Relaxed point defects in Y2Ge5 (Pmmn)

Each is one defect in a periodic cell, named by the atoms that it adds and removes. Nearby atoms may have rearranged, and its site needn't be the most stable one. Unless it was free, the lattice is the bulk crystal's, which may come from another functional.

Co in place of one Y atom (CoGe60Y23, net moment 1.6 μB), relaxed in r2SCAN:
84
Lattice="3.8967 -8.0215 0 7.7935 8.0215 0 15.5869 20.0538 18.8324" pbc="T T T"
Ge 4.919 -1.021 0.087
Ge 8.804 -1.008 0.112
Ge 1.073 -0.873 0.146
Ge 4.926 3.029 0.088
Ge 8.816 3.002 0.117
Ge 4.954 -5.142 0.159
Co 9.394 9.016 1.794
Y 4.892 1.012 2.334
Y 4.804 -2.988 2.388
Y 8.741 0.999 2.399
Y 4.839 5.006 2.394
Y 8.745 5.01 2.39
Ge 10.551 7.16 3.2
Ge 10.542 10.895 3.17
Ge 6.783 -1.013 3.336
Ge 10.703 2.939 3.366
Ge 6.79 3.021 3.357
Ge 6.817 7.095 3.363
Ge 12.562 7.06 4.828
Ge 12.553 11 4.834
Ge 8.725 -1.005 4.927
Ge 8.73 3.007 4.94
Ge 12.626 3.012 4.923
Ge 8.725 7.007 4.946
Y 10.677 1 5.903
Y 6.758 4.998 5.904
Y 10.678 5.027 5.903
Y 14.537 5.013 5.892
Y 10.661 9.026 5.916
Y 14.56 9.025 5.893
Ge 10.685 3.01 8.168
Ge 8.732 5.016 8.208
Ge 12.626 5.009 8.207
Ge 10.673 7.022 8.174
Ge 14.594 7.024 8.162
Ge 8.73 9.027 8.212
Ge 12.629 9.028 8.203
Ge 16.521 9.034 8.207
Ge 10.678 11.034 8.17
Ge 14.591 11.023 8.165
Ge 12.614 13.048 8.196
Ge 14.583 15.037 8.168
Ge 14.608 7.017 10.629
Ge 10.717 11.029 10.634
Ge 14.607 11.035 10.631
Ge 18.505 11.029 10.633
Ge 14.613 15.032 10.633
Ge 18.507 15.031 10.637
Ge 12.654 5.016 10.673
Ge 12.648 9.024 10.667
Ge 16.55 9.025 10.671
Ge 12.652 13.033 10.665
Ge 16.548 13.035 10.675
Ge 16.546 17.047 10.672
Y 12.675 11.03 12.936
Y 16.572 11.035 12.936
Y 12.677 15.041 12.933
Y 16.571 15.039 12.938
Y 20.47 15.038 12.933
Y 16.573 19.054 12.935
Ge 14.63 9.024 13.923
Ge 14.636 13.036 13.931
Ge 18.529 13.035 13.933
Ge 18.528 17.04 13.932
Ge 14.632 17.05 13.928
Ge 18.529 21.058 13.93
Ge 16.585 9.03 15.509
Ge 16.591 13.033 15.527
Ge 20.48 13.034 15.521
Ge 16.581 17.046 15.516
Ge 20.485 17.033 15.515
Ge 20.484 21.058 15.514
Y 18.539 11.028 16.506
Y 18.534 15.043 16.504
Y 22.445 15.049 16.472
Y 18.548 19.032 16.467
Y 22.43 19.046 16.498
Y 22.439 23.066 16.498
Ge 18.661 21.046 18.659
Ge 18.505 17.05 18.809
Ge 22.425 17.013 18.799
Ge 22.446 21.056 18.774
Ge 26.363 21.059 18.799
Ge 22.382 25.089 18.811

Co in place of one Ge atom (CoGe59Y24, net moment 1.6 μB), relaxed in r2SCAN:
84
Lattice="3.8967 -8.0215 0 7.7935 8.0215 0 15.5869 20.0538 18.8324" pbc="T T T"
Ge 4.881 -5.013 0.084
Ge 0.982 -1 0.08
Ge 4.876 -1.001 0.077
Ge 8.783 -1.002 0.081
Ge 4.882 3.006 0.083
Ge 8.774 3.006 0.082
Y 4.87 -3.009 2.365
Y 4.873 0.992 2.369
Y 8.77 0.993 2.369
Y 4.875 5.015 2.366
Y 8.776 5.015 2.359
Y 8.775 9.017 2.373
Ge 6.818 -1.016 3.326
Ge 6.822 3.004 3.297
Ge 10.722 3.007 3.321
Ge 6.829 7.012 3.35
Ge 10.718 11.032 3.321
Ge 10.716 7.008 3.362
Ge 8.76 -1.022 4.918
Ge 8.768 3.005 4.895
Ge 12.671 3 4.916
Ge 12.678 6.991 4.935
Ge 12.67 11.024 4.897
Ge 8.77 7.026 4.959
Y 10.69 1.004 5.871
Y 6.814 4.986 5.892
Y 10.718 4.988 5.922
Y 14.626 4.99 5.933
Y 10.749 9.017 5.868
Y 14.616 9.022 5.897
Ge 10.636 7.079 8.149
Ge 11.146 2.785 8.178
Ge 8.744 5.136 8.189
Ge 12.656 5.067 8.22
Ge 14.61 7.04 8.173
Ge 12.696 9.011 8.202
Ge 16.536 9.105 8.197
Ge 10.189 10.771 8.186
Ge 14.623 11.021 8.168
Ge 12.751 13.253 8.199
Ge 14.701 15.042 8.15
Co 8.743 8.735 8.316
Ge 14.615 7.013 10.635
Ge 10.726 11.079 10.595
Ge 14.602 11.077 10.622
Ge 18.515 11.077 10.606
Ge 16.603 13.02 10.65
Ge 18.509 15.06 10.616
Ge 14.643 15.153 10.618
Ge 12.642 5.055 10.69
Ge 16.6 9.039 10.656
Ge 12.614 9.071 10.664
Ge 12.607 13.023 10.651
Ge 16.578 17.086 10.686
Y 12.667 11.035 12.928
Y 16.564 11.042 12.913
Y 16.565 15.038 12.944
Y 12.669 15.055 12.922
Y 20.469 15.064 12.929
Y 16.574 19.068 12.938
Ge 14.62 9.038 13.923
Ge 14.617 13.039 13.915
Ge 18.515 13.043 13.909
Ge 14.622 17.052 13.916
Ge 18.512 17.057 13.923
Ge 18.519 21.074 13.914
Ge 16.568 9.029 15.509
Ge 16.569 13.04 15.499
Ge 20.463 13.043 15.499
Ge 16.565 17.047 15.508
Ge 20.466 17.054 15.511
Ge 20.464 21.061 15.503
Y 18.516 11.036 16.466
Y 18.516 15.046 16.471
Y 22.41 15.044 16.47
Y 18.513 19.056 16.469
Y 22.414 19.055 16.472
Y 22.411 23.064 16.468
Ge 18.514 17.046 18.756
Ge 22.408 17.043 18.762
Ge 18.513 21.053 18.758
Ge 22.407 21.06 18.758
Ge 26.303 21.054 18.756
Ge 22.403 25.069 18.756
